Relaxed structures from a DFT study of In on Si's site at the 30° Shockley partial in Si (Fd-3m)

They can include metastable forms and reference structures, such as a clean host or a free molecule. Learned potentials proposed many of the starting structures, and made any amorphous part.

The defect in the dipole's cell (InSi575, charge -1), relaxed in r2SCAN:
576
Lattice="20.5541 -18.8822 0.9265 19.5229 18.8822 -0.7957 0 0 15.3992" pbc="T T T"
Si 11.989 6.633 -0.263
Si 12 9.006 -0.307
Si 27.567 9.824 -0.265
Si 16.499 5.887 -0.151
Si 25.38 6.674 -0.177
Si 25.361 9.022 -0.185
Si 14.234 9.807 -0.197
Si 14.259 12.177 -0.178
Si 16.55 3.531 -0.087
Si 23.225 3.531 -0.076
Si 23.171 5.883 -0.127
Si 18.725 6.667 -0.124
Si 18.706 9.024 -0.137
Si 20.93 9.807 -0.133
Si 20.94 12.163 -0.102
Si 16.504 12.951 -0.108
Si 23.159 12.95 -0.13
Si 23.197 15.306 -0.063
Si 21.018 2.74 -0.049
Si 16.591 15.309 -0.02
Si 18.824 16.105 -0.002
Si 12.379 -0.413 0.139
Si 18.913 -0.399 0.079
Si 14.551 0.386 0.065
Si 21.117 0.386 0.057
Si 12.421 -2.781 0.264
Si 25.725 -2.749 0.255
Si 28.091 -6.655 0.398
Si 10.288 -6.037 0.435
Si 10.284 -3.729 0.435
Si 30.326 -5.829 0.495
Si 30.316 -3.43 0.458
Si 8.048 -6.727 0.555
Si 5.88 -2.773 0.672
Si 32.602 -2.715 0.827
Si 5.953 -0.392 0.85
Si 3.79 0.41 0.943
Si 39.559 -0.407 1.074
Si 37.369 0.398 1.127
Si 4.065 2.765 1.163
Si 6.333 3.532 1.243
Si 32.826 -0.372 1.28
Si 6.378 5.897 1.318
Si 33.114 3.613 1.438
Si 33.132 5.949 1.482
Si 8.628 6.649 1.518
Si 30.905 2.874 1.648
Si 28.699 6.718 1.608
Si 28.687 9.055 1.631
Si 10.879 9.841 1.578
Si 9.187 -0.626 1.716
Si 10.951 2.691 1.68
Si 13.14 5.869 1.686
Si 26.499 5.908 1.74
Si 15.358 9.029 1.74
Si 24.252 9.803 1.749
Si 13.177 3.508 1.764
Si 26.54 3.559 1.791
Si 19.841 5.88 1.809
Si 15.368 6.666 1.76
Si 22.058 6.665 1.799
Si 22.037 9.017 1.787
Si 17.591 9.808 1.787
Si 17.609 12.167 1.819
Si 24.255 12.15 1.775
Si 19.839 12.952 1.834
Si 28.829 -0.376 1.931
Si 24.476 0.392 1.932
Si 17.678 2.742 1.86
Si 24.346 2.747 1.85
Si 19.895 3.526 1.864
Si 19.902 15.309 1.913
Si 22.124 16.107 1.89
Si 15.596 -0.405 2.038
Si 22.27 -0.399 1.974
Si 11.247 0.365 2.036
Si 17.799 0.39 2
Si 17.968 -16.115 2.099
Si 20.192 -15.318 2.081
Si 20.165 -3.536 2.115
Si 15.721 -2.758 2.124
Si 22.377 -2.752 2.121
Si 20.242 -12.961 2.151
Si 15.822 -12.158 2.206
Si 22.471 -12.176 2.167
Si 15.822 -9.809 2.23
Si 22.489 -9.817 2.196
Si 18.037 -9.027 2.192
Si 24.721 -9.037 2.242
Si 18.015 -6.675 2.179
Si 24.71 -6.674 2.219
Si 13.57 -5.908 2.242
Si 20.231 -5.89 2.168
Si 13.524 -3.555 2.19
Si 26.9 -3.521 2.21
Si 11.387 -9.066 2.348
Si 26.943 -5.886 2.296
Si 9.172 -2.885 2.327
Si 29.131 -2.705 2.31
Si 30.891 0.614 2.259
Si 29.202 -9.849 2.401
Si 11.375 -6.729 2.371
Si 31.448 -6.655 2.458
Si 6.944 -5.957 2.5
Si 6.965 -3.619 2.546
Si 33.699 -5.902 2.663
Si 33.742 -3.535 2.741
Si 7.259 0.366 2.697
Si 36.016 -2.775 2.822
Si 2.721 -0.405 2.863
Si 0.531 0.4 2.917
Si 36.291 -0.418 3.042
Si 34.124 0.381 3.134
Si 7.478 2.707 3.151
Si 34.198 2.763 3.311
Si 32.026 6.717 3.426
Si 9.749 3.433 3.535
Si 29.791 3.717 3.541
Si 9.754 5.825 3.477
Si 29.786 6.025 3.543
Si 11.992 9.031 3.533
Si 11.99 6.648 3.578
Si 27.581 9.81 3.585
Si 14.321 2.726 3.727
Si 27.649 2.773 3.709
Si 16.495 5.881 3.701
Si 23.179 5.885 3.721
Si 18.721 6.664 3.727
Si 25.386 6.687 3.669
Si 18.708 9.021 3.713
Si 25.365 9.033 3.665
Si 14.231 9.816 3.652
Si 20.931 9.806 3.716
Si 14.249 12.187 3.68
Si 20.948 12.163 3.745
Si 16.494 12.955 3.745
Si 23.17 12.951 3.718
Si 27.696 0.404 3.827
Si 21.022 2.743 3.798
Si 16.544 3.523 3.766
Si 23.229 3.531 3.771
Si 16.548 15.316 3.824
Si 23.228 15.308 3.781
Si 18.791 16.106 3.844
Si 18.951 -0.396 3.916
Si 25.523 -0.397 3.905
Si 14.44 0.378 3.947
Si 21.155 0.39 3.894
Si 21.278 -16.114 3.999
Si 16.883 -15.315 4.047
Si 23.52 -15.319 4.023
Si 19.041 -2.751 4.024
Si 12.226 -0.432 4.046
Si 16.917 -12.959 4.112
Si 23.578 -12.96 4.096
Si 19.137 -12.172 4.085
Si 19.146 -9.816 4.114
Si 21.37 -9.033 4.117
Si 21.35 -6.676 4.102
Si 16.901 -5.894 4.104
Si 23.576 -5.896 4.129
Si 16.838 -3.542 4.051
Si 23.52 -3.539 4.061
Si 12.415 -2.778 4.122
Si 25.742 -2.746 4.098
Si 25.82 -12.184 4.161
Si 12.507 -9.834 4.245
Si 25.846 -9.816 4.182
Si 14.712 -9.031 4.164
Si 14.691 -6.682 4.155
Si 28.093 -6.655 4.25
Si 28.087 -9.036 4.299
Si 10.245 -5.916 4.293
Si 10.225 -3.556 4.3
Si 30.341 -3.448 4.28
Si 8.046 -6.726 4.408
Si 30.334 -5.838 4.35
Si 5.927 -2.792 4.514
Si 6.136 -0.43 4.637
Si 32.629 -2.737 4.668
Si 3.93 0.393 4.746
Si 30.933 0.611 4.714
Si 32.984 -0.404 5.032
Si 39.493 -0.407 4.961
Si 37.299 0.394 5.027
Si 4.086 2.757 5.003
Si 6.348 3.521 5.077
Si 6.387 5.89 5.16
Si 33.131 3.611 5.256
Si 33.138 5.948 5.325
Si 30.93 2.863 5.372
Si 8.633 6.647 5.363
Si 10.877 9.843 5.431
Si 10.923 2.677 5.543
Si 13.131 5.856 5.527
Si 28.696 6.722 5.507
Si 28.687 9.058 5.505
Si 13.162 3.491 5.612
Si 26.533 3.564 5.625
Si 26.494 5.912 5.588
Si 15.361 6.659 5.608
Si 22.06 6.664 5.646
Si 15.355 9.024 5.586
Si 22.037 9.017 5.637
Si 17.59 9.804 5.633
Si 24.251 9.8 5.602
Si 24.25 12.147 5.632
Si 28.979 -0.355 5.682
Si 17.684 2.744 5.708
Si 24.34 2.749 5.704
Si 19.899 3.527 5.714
Si 19.844 5.881 5.658
Si 17.612 12.163 5.662
Si 19.843 12.951 5.677
Si 19.909 15.309 5.74
Si 22.134 16.108 5.721
Si 15.632 -0.405 5.846
Si 22.241 -0.4 5.848
Si 17.826 0.391 5.823
Si 24.437 0.394 5.824
Si 20.182 -15.318 5.937
Si 17.954 -16.118 5.958
Si 20.236 -12.961 6.004
Si 22.466 -12.172 6.02
Si 22.488 -9.813 6.046
Si 18.037 -9.027 6.043
Si 18.013 -6.675 6.032
Si 20.228 -5.892 6.02
Si 13.531 -3.559 6.041
Si 20.161 -3.538 5.957
Si 15.727 -2.758 5.97
Si 22.371 -2.754 5.958
Si 11.09 0.346 5.986
Si 15.825 -12.156 6.05
Si 15.822 -9.808 6.08
Si 24.722 -9.031 6.095
Si 24.716 -6.667 6.069
Si 13.575 -5.911 6.085
Si 26.951 -5.875 6.145
Si 26.915 -3.506 6.057
Si 29.159 -2.691 6.115
Si 11.387 -9.067 6.174
Si 11.378 -6.732 6.172
Si 29.203 -9.851 6.251
Si 31.441 -6.652 6.326
Si 9.146 -2.875 6.307
Si 6.937 -5.96 6.356
Si 6.947 -3.623 6.427
Si 33.689 -5.895 6.528
Si 33.725 -3.526 6.622
Si 35.994 -2.767 6.685
Si 2.782 -0.405 6.656
Si 0.589 0.399 6.723
Si 7.093 0.393 6.652
Si 36.151 -0.401 6.939
Si 9.143 -0.623 6.962
Si 7.449 2.723 7.021
Si 33.94 0.417 7.05
Si 34.156 2.78 7.168
Si 9.746 5.826 7.329
Si 32.028 6.718 7.271
Si 9.733 3.439 7.391
Si 29.85 3.543 7.38
Si 29.83 5.904 7.386
Si 11.991 6.631 7.42
Si 12.001 9.003 7.368
Si 27.567 9.824 7.436
Si 27.647 2.791 7.538
Si 16.499 5.887 7.549
Si 25.381 6.673 7.523
Si 25.361 9.021 7.516
Si 14.233 9.81 7.498
Si 14.255 12.181 7.53
Si 27.829 0.457 7.602
Si 14.332 2.732 7.573
Si 16.55 3.531 7.614
Si 23.226 3.531 7.624
Si 23.171 5.883 7.574
Si 18.724 6.668 7.577
Si 18.705 9.024 7.563
Si 20.929 9.807 7.567
Si 20.94 12.163 7.597
Si 16.502 12.952 7.586
Si 23.159 12.95 7.57
Si 16.587 15.311 7.65
Si 23.197 15.306 7.636
Si 25.627 -0.391 7.719
Si 21.018 2.74 7.651
Si 18.822 16.105 7.676
Si 21.291 -16.115 7.84
Si 12.38 -0.414 7.84
Si 18.913 -0.399 7.779
Si 14.552 0.386 7.766
Si 21.118 0.386 7.757
Si 16.859 -15.32 7.901
Si 23.53 -15.323 7.862
Si 23.582 -12.963 7.939
Si 19.13 -12.175 7.937
Si 16.839 -3.54 7.904
Si 23.505 -3.535 7.894
Si 19.046 -2.752 7.877
Si 25.719 -2.747 7.928
Si 16.907 -12.962 7.964
Si 25.825 -12.192 8.005
Si 19.145 -9.818 7.964
Si 25.847 -9.822 8.03
Si 14.707 -9.035 8.015
Si 21.368 -9.033 7.968
Si 14.682 -6.685 8.008
Si 21.355 -6.676 7.95
Si 16.893 -5.893 7.956
Si 23.58 -5.893 7.978
Si 12.422 -2.781 7.966
Si 12.493 -9.819 8.094
Si 28.086 -9.038 8.149
Si 28.089 -6.656 8.103
Si 10.288 -6.037 8.136
Si 10.285 -3.729 8.137
Si 30.309 -3.428 8.116
Si 30.322 -5.828 8.216
Si 8.049 -6.728 8.256
Si 5.88 -2.774 8.372
Si 5.953 -0.393 8.549
Si 32.592 -2.719 8.554
Si 3.789 0.408 8.642
Si 39.556 -0.409 8.766
Si 37.365 0.397 8.821
Si 4.064 2.763 8.863
Si 6.332 3.528 8.942
Si 32.817 -0.375 8.993
Si 6.377 5.892 9.018
Si 33.11 3.612 9.132
Si 33.131 5.948 9.178
Si 8.626 6.646 9.215
Si 28.701 6.715 9.309
Si 28.688 9.053 9.331
Si 10.892 9.812 9.257
Si 9.186 -0.626 9.417
Si 10.95 2.692 9.379
Si 30.904 2.866 9.354
Si 13.137 5.874 9.379
Si 26.503 5.898 9.436
Si 15.355 9.03 9.438
Si 24.349 2.745 9.548
Si 13.175 3.512 9.46
Si 26.548 3.546 9.485
Si 19.841 5.88 9.51
Si 15.367 6.667 9.458
Si 22.059 6.664 9.5
Si 22.037 9.017 9.488
Si 17.588 9.81 9.485
Si 24.252 9.801 9.451
Si 24.254 12.149 9.476
Si 17.606 12.171 9.516
Si 19.837 12.953 9.531
Si 28.797 -0.332 9.593
Si 24.479 0.392 9.634
Si 17.679 2.743 9.561
Si 19.897 3.526 9.566
Si 19.893 15.311 9.603
Si 22.117 16.107 9.585
Si 15.597 -0.403 9.74
Si 22.273 -0.4 9.672
Si 11.246 0.366 9.736
Si 17.801 0.39 9.701
Si 17.965 -16.116 9.796
Si 20.19 -15.32 9.779
Si 20.177 -3.535 9.81
Si 15.724 -2.756 9.827
Si 22.394 -2.753 9.814
Si 20.24 -12.963 9.85
Si 15.821 -12.158 9.905
Si 22.469 -12.179 9.867
Si 15.822 -9.81 9.929
Si 22.487 -9.818 9.895
Si 18.038 -9.027 9.892
Si 24.719 -9.039 9.943
Si 18.017 -6.674 9.878
Si 24.715 -6.675 9.92
Si 13.57 -5.908 9.942
Si 20.234 -5.89 9.868
Si 13.527 -3.555 9.892
Si 26.862 -3.516 9.875
Si 29.033 -2.636 9.874
Si 11.387 -9.067 10.049
Si 26.946 -5.884 10.002
Si 9.171 -2.885 10.028
Si 30.879 0.604 9.968
Si 29.203 -9.855 10.101
Si 11.375 -6.729 10.071
Si 31.456 -6.703 10.159
Si 6.943 -5.957 10.201
Si 6.963 -3.619 10.247
Si 33.694 -5.899 10.372
Si 7.257 0.365 10.398
Si 33.787 -3.527 10.452
Si 36.045 -2.778 10.5
Si 2.718 -0.407 10.56
Si 0.526 0.396 10.614
Si 36.294 -0.419 10.738
Si 34.136 0.404 10.826
Si 7.477 2.705 10.851
Si 34.203 2.777 11.004
Si 32.027 6.715 11.125
Si 9.748 3.432 11.235
Si 29.792 3.712 11.245
Si 9.753 5.824 11.176
Si 29.787 6.021 11.245
Si 11.993 9.024 11.233
Si 11.99 6.645 11.277
Si 27.582 9.809 11.284
Si 14.318 2.732 11.427
Si 27.651 2.768 11.414
Si 16.493 5.883 11.4
Si 23.181 5.882 11.421
Si 18.72 6.665 11.427
Si 25.391 6.677 11.369
Si 18.704 9.023 11.412
Si 25.367 9.025 11.364
Si 14.23 9.813 11.352
Si 20.929 9.808 11.416
Si 14.253 12.183 11.379
Si 20.945 12.165 11.444
Si 16.495 12.957 11.445
Si 23.167 12.951 11.417
Si 27.702 0.402 11.535
Si 21.027 2.741 11.498
Si 16.543 3.525 11.465
Si 23.235 3.528 11.472
Si 16.554 15.317 11.523
Si 23.218 15.309 11.481
Si 18.793 16.104 11.543
Si 18.956 -0.397 11.616
Si 25.527 -0.397 11.607
Si 14.439 0.383 11.647
Si 21.161 0.388 11.595
Si 21.273 -16.119 11.697
Si 16.887 -15.309 11.745
Si 23.513 -15.328 11.721
Si 19.054 -2.751 11.724
Si 12.226 -0.431 11.746
Si 16.92 -12.955 11.811
Si 23.569 -12.971 11.795
Si 19.139 -12.17 11.785
Si 19.148 -9.814 11.813
Si 21.371 -9.031 11.817
Si 21.354 -6.675 11.801
Si 16.903 -5.894 11.804
Si 23.58 -5.895 11.829
Si 16.848 -3.541 11.75
Si 23.529 -3.537 11.763
Si 12.415 -2.777 11.822
Si 25.75 -2.744 11.798
Si 25.808 -12.202 11.86
Si 12.509 -9.836 11.944
Si 25.832 -9.841 11.88
Si 14.713 -9.031 11.864
Si 14.693 -6.682 11.855
In 30.367 -3.432 11.932
Si 28.063 -9.065 11.998
Si 28.087 -6.7 11.951
Si 10.245 -5.917 11.993
Si 10.225 -3.556 12
Si 8.046 -6.727 12.107
Si 30.333 -5.986 12.055
Si 5.92 -2.793 12.214
Si 6.133 -0.431 12.336
Si 32.784 -2.682 12.403
Si 3.925 0.391 12.446
Si 30.942 0.587 12.427
Si 33.032 -0.365 12.741
Si 39.494 -0.409 12.66
Si 37.301 0.394 12.725
Si 4.083 2.754 12.702
Si 6.346 3.518 12.777
Si 6.384 5.885 12.859
Si 33.131 3.609 12.957
Si 33.139 5.946 13.025
Si 30.931 2.847 13.071
Si 8.631 6.643 13.064
Si 10.886 9.815 13.149
Si 10.922 2.678 13.244
Si 13.127 5.864 13.234
Si 28.696 6.72 13.206
Si 28.687 9.056 13.205
Si 13.159 3.497 13.315
Si 26.539 3.552 13.337
Si 26.497 5.902 13.292
Si 15.361 6.66 13.309
Si 22.061 6.664 13.345
Si 15.354 9.023 13.286
Si 22.036 9.016 13.336
Si 17.588 9.805 13.334
Si 24.251 9.798 13.299
Si 24.249 12.146 13.33
Si 28.973 -0.352 13.411
Si 17.684 2.744 13.407
Si 24.344 2.745 13.407
Si 19.9 3.527 13.412
Si 19.844 5.881 13.356
Si 17.611 12.165 13.363
Si 19.842 12.952 13.379
Si 19.901 15.31 13.448
Si 22.127 16.107 13.425
Si 15.632 -0.403 13.544
Si 17.827 0.391 13.521
Si 24.444 0.391 13.528
Si 20.182 -15.319 13.636
Si 22.247 -0.401 13.552
Si 17.954 -16.117 13.657
Si 20.236 -12.961 13.704
Si 22.465 -12.174 13.72
Si 22.488 -9.813 13.747
Si 18.039 -9.026 13.743
Si 18.015 -6.674 13.732
Si 20.231 -5.891 13.72
Si 13.533 -3.559 13.739
Si 20.173 -3.536 13.662
Si 15.73 -2.757 13.667
Si 22.387 -2.755 13.667
Si 11.089 0.347 13.686
Si 15.826 -12.156 13.75
Si 15.823 -9.808 13.779
Si 24.721 -9.033 13.793
Si 24.722 -6.667 13.769
Si 13.576 -5.911 13.784
Si 26.957 -5.874 13.84
Si 26.897 -3.5 13.784
Si 11.388 -9.069 13.873
Si 11.379 -6.733 13.872
Si 29.083 -2.647 13.943
Si 29.202 -9.858 13.95
Si 31.45 -6.699 14.025
Si 9.144 -2.875 14.005
Si 6.936 -5.96 14.055
Si 6.944 -3.623 14.125
Si 33.69 -5.899 14.223
Si 33.789 -3.527 14.331
Si 36.033 -2.771 14.41
Si 2.78 -0.405 14.358
Si 0.588 0.398 14.424
Si 7.091 0.393 14.351
Si 36.164 -0.401 14.644
Si 9.142 -0.623 14.66
Si 7.448 2.723 14.721
Si 33.965 0.445 14.754
Si 34.167 2.799 14.873
Si 9.746 5.826 15.032
Si 32.029 6.716 14.972
Si 9.733 3.439 15.092
Si 29.848 3.543 15.075
Si 29.831 5.903 15.086
Si 27.843 0.446 15.33
Si 14.332 2.733 15.273
Si 27.649 2.785 15.264
Si 25.636 -0.395 15.427
Si 21.29 -16.115 15.54
Si 16.868 -15.311 15.602
Si 23.53 -15.323 15.562
Si 23.583 -12.963 15.638
Si 19.133 -12.171 15.637
Si 16.838 -3.54 15.601
Si 23.508 -3.533 15.621
Si 19.045 -2.752 15.575
Si 16.912 -12.956 15.664
Si 25.825 -12.191 15.704
Si 19.147 -9.815 15.664
Si 25.847 -9.822 15.728
Si 14.707 -9.035 15.714
Si 21.37 -9.031 15.668
Si 14.682 -6.685 15.707
Si 21.356 -6.674 15.651
Si 16.893 -5.894 15.655
Si 23.581 -5.891 15.677
Si 12.494 -9.821 15.794
Si 28.086 -9.038 15.845
